Relaxed surfaces of SnPK (P63mc)

Miller indices refer to the conventional cell with roughly a = 4.0 Å, c = 12.7 Å. A slab's termination, or an adsorbate's site, needn't be the most stable one. Unless it was free, the lattice is the bulk crystal's, which may come from another functional.

A (0001) slab (4 K, 4 P and 4 Sn atoms), relaxed in r2SCAN with the first 4 atoms held:
12
Lattice="4.01 0 0 0 6.9455 0 0 0 28.3123" pbc="T T F"
P 0 2.315 11.92
P 2.005 5.788 11.92
K 2.005 1.158 14.156
K 0 4.63 14.156
K 2.005 5.845 8.189
Sn 2.005 3.436 10.625
Sn 0 0.029 10.713
Sn 0 6.908 16.945
Sn 2.005 3.521 16.964
P 2.005 1.149 18.145
P 0 4.656 18.245
K 0 2.264 20.145

A (10-10) slab (8 K, 8 P and 8 Sn atoms), relaxed in r2SCAN:
24
Lattice="4.01 0 0 0 12.7523 0 0 0 29.4509" pbc="T T F"
Sn 0 12.6 8.369
K 2.005 9.399 8.666
P 2.005 1.4 8.849
K 0 3.848 9.752
P 0 7.433 10.062
Sn 2.005 0.058 11.204
Sn 2.005 6.441 11.334
P 0 1.394 12.276
K 0 9.795 12.295
K 2.005 3.631 13.535
P 2.005 7.678 13.704
Sn 0 0.084 14.571
Sn 0 6.46 14.88
P 2.005 1.302 15.747
K 2.005 10.007 15.916
K 0 3.419 17.155
P 0 7.77 17.175
Sn 2.005 0.064 18.117
Sn 2.005 6.434 18.247
P 0 1.057 19.389
K 0 10.224 19.699
P 2.005 7.777 20.602
K 2.005 3.023 20.785
Sn 0 6.224 21.081

A (0001) slab (2 K, 2 P and 2 Sn atoms), relaxed in r2SCAN with the first 3 atoms held:
6
Lattice="4.01 0 0 -2.005 3.4727 0 0 0 25.4331" pbc="T T F"
K 0 2.315 11.277
Sn 0 0 14.156
P 0 2.315 15.417
Sn 0 0 7.867
P 2.005 1.158 9.136
K 2.005 1.158 17.576

A (10-11) slab (20 K, 20 P and 20 Sn atoms), relaxed in r2SCAN with the first 30 atoms held:
60
Lattice="8.0199 0 0 2.005 13.2167 0 0 0 32.3135" pbc="T T F"
P 2.005 5.86 12.218
P 6.015 5.86 12.218
P 4.01 12.316 12.777
P 8.02 12.316 12.777
Sn 4.01 4.339 13.004
Sn 8.02 4.339 13.004
K 4.01 0.953 14.481
K 8.02 0.953 14.481
Sn 4.01 10.491 14.679
Sn 8.02 10.491 14.679
K 2.005 7.409 15.04
K 6.015 7.409 15.04
P 4.01 4.947 15.569
P 8.02 4.947 15.569
P 2.005 11.403 16.128
P 6.015 11.403 16.128
Sn 2.005 3.427 16.355
Sn 6.015 3.427 16.355
K 2.005 0.04 17.832
K 6.015 0.04 17.832
Sn 2.005 9.579 18.03
Sn 6.015 9.579 18.03
K 4.01 6.497 18.391
K 8.02 6.497 18.391
P 2.005 4.035 18.92
P 6.015 4.035 18.92
P 4.01 10.491 19.478
P 8.02 10.491 19.478
Sn 4.01 2.514 19.706
Sn 8.02 2.514 19.706
K 8.033 3.295 7.627
K 1.998 8.835 7.821
K 6.028 8.871 7.9
Sn 4.01 12.052 8.283
P 8.02 6.542 8.62
Sn 8.055 11.813 8.635
P 4.012 6.709 8.774
P 0.017 0.093 9.351
P 6.023 13.191 9.399
Sn 2.051 5.313 9.612
Sn 5.971 5.311 9.611
K 2.065 1.96 11.022
K 5.973 1.959 11.026
Sn 1.987 11.402 11.308
K 8.026 8.223 11.431
Sn 6.028 11.325 11.363
K 4.004 8.277 11.576
Sn 8.022 8.52 21.239
Sn 4.006 8.742 21.401
K 1.969 11.995 21.492
K 6.053 11.985 21.497
K 1.992 5.718 22.026
K 6.03 5.708 22.016
Sn 6.011 1.656 22.339
P 4.003 3.269 22.297
P 8.03 3.253 22.3
Sn 2.012 1.68 22.62
P 1.956 9.068 22.843
P 6.06 9.052 22.839
K 4.01 9.471 25.039

A (10-11) slab (20 K, 20 P and 20 Sn atoms), relaxed in r2SCAN with the first 30 atoms held:
60
Lattice="8.0199 0 0 2.005 13.2167 0 0 0 32.3135" pbc="T T F"
P 2.005 5.86 12.218
P 6.015 5.86 12.218
P 4.01 12.316 12.777
P 8.02 12.316 12.777
Sn 4.01 4.339 13.004
Sn 8.02 4.339 13.004
K 4.01 0.953 14.481
K 8.02 0.953 14.481
Sn 4.01 10.491 14.679
Sn 8.02 10.491 14.679
K 2.005 7.409 15.04
K 6.015 7.409 15.04
P 4.01 4.947 15.569
P 8.02 4.947 15.569
P 2.005 11.403 16.128
P 6.015 11.403 16.128
Sn 2.005 3.427 16.355
Sn 6.015 3.427 16.355
K 2.005 0.04 17.832
K 6.015 0.04 17.832
Sn 2.005 9.579 18.03
Sn 6.015 9.579 18.03
K 4.01 6.497 18.391
K 8.02 6.497 18.391
P 2.005 4.035 18.92
P 6.015 4.035 18.92
P 4.01 10.491 19.478
P 8.02 10.491 19.478
Sn 4.01 2.514 19.706
Sn 8.02 2.514 19.706
K 8.022 3.286 7.634
K 1.997 8.823 7.818
K 6.026 8.857 7.897
Sn 3.997 11.921 8.452
P 8.02 6.542 8.633
Sn 8.045 11.858 8.555
P 4.009 6.672 8.748
P 8.027 0.108 9.342
P 6.017 13.201 9.402
Sn 2.046 5.297 9.618
Sn 5.975 5.305 9.617
K 2.058 1.955 11.036
K 5.969 1.956 11.036
Sn 6.022 11.333 11.349
Sn 1.997 11.415 11.286
K 8.027 8.235 11.439
K 4.003 8.282 11.547
Sn 8.02 8.544 21.275
Sn 4.01 8.641 21.338
K 1.981 11.948 21.505
K 6.039 11.944 21.507
K 1.996 5.719 22.017
K 6.024 5.715 22.015
P 4.007 3.261 22.298
P 8.023 3.251 22.298
Sn 2.008 1.64 22.444
Sn 6.012 1.647 22.42
P 1.98 9.04 22.831
P 6.039 9.035 22.832
K 4.009 9.372 25.047

A (11-20) slab (12 K, 12 P and 12 Sn atoms), relaxed in r2SCAN:
36
Lattice="6.9455 0 0 0 12.7523 0 0 0 25.5849" pbc="T T F"
K 0.921 3.615 7.426
K 6.025 9.991 7.426
P 5.859 1.073 7.803
P 1.086 7.449 7.803
Sn 3.158 6.225 8.396
Sn 3.787 12.602 8.396
P 2.247 1.459 9.707
K 4.723 3.37 9.69
P 4.698 7.835 9.707
K 2.223 9.746 9.69
Sn 6.864 6.36 9.855
Sn 0.081 12.736 9.855
Sn 3.466 0.104 11.708
Sn 3.48 6.48 11.708
P 5.815 1.299 11.845
K 1.176 3.612 11.801
P 1.131 7.675 11.845
K 5.769 9.988 11.801
P 2.342 1.299 13.74
P 4.604 7.675 13.74
K 4.649 3.612 13.784
K 2.296 9.988 13.784
Sn 6.939 0.104 13.877
Sn 0.007 6.48 13.877
Sn 3.392 6.36 15.73
Sn 3.554 12.736 15.73
P 5.72 1.459 15.878
K 1.25 3.37 15.895
P 1.225 7.835 15.878
K 5.695 9.746 15.895
Sn 6.631 6.225 17.188
Sn 0.314 12.602 17.188
P 2.386 1.073 17.782
P 4.559 7.449 17.782
K 4.393 3.615 18.159
K 2.552 9.991 18.159

A (0001) slab (6 K, 6 P and 6 Sn atoms), relaxed in r2SCAN with the first 6 atoms held:
18
Lattice="6.9455 0 0 3.4727 6.0149 0 0 0 28.3123" pbc="T T F"
P 2.315 0 11.92
P 5.788 2.005 11.92
P 2.315 4.01 11.92
K 4.63 0 14.156
K 1.158 2.005 14.156
K 4.63 4.01 14.156
K 2.315 4.01 8.191
Sn 0.02 0.035 10.652
Sn 3.493 1.97 10.652
Sn 6.905 4.01 10.652
Sn 0.008 0.014 17.106
Sn 3.481 1.991 17.106
Sn 6.929 4.01 17.106
P 1.173 2.032 18.37
P 4.599 4.01 18.37
P 8.119 5.988 18.37
K 2.315 0 20.357
K 5.788 2.005 20.357
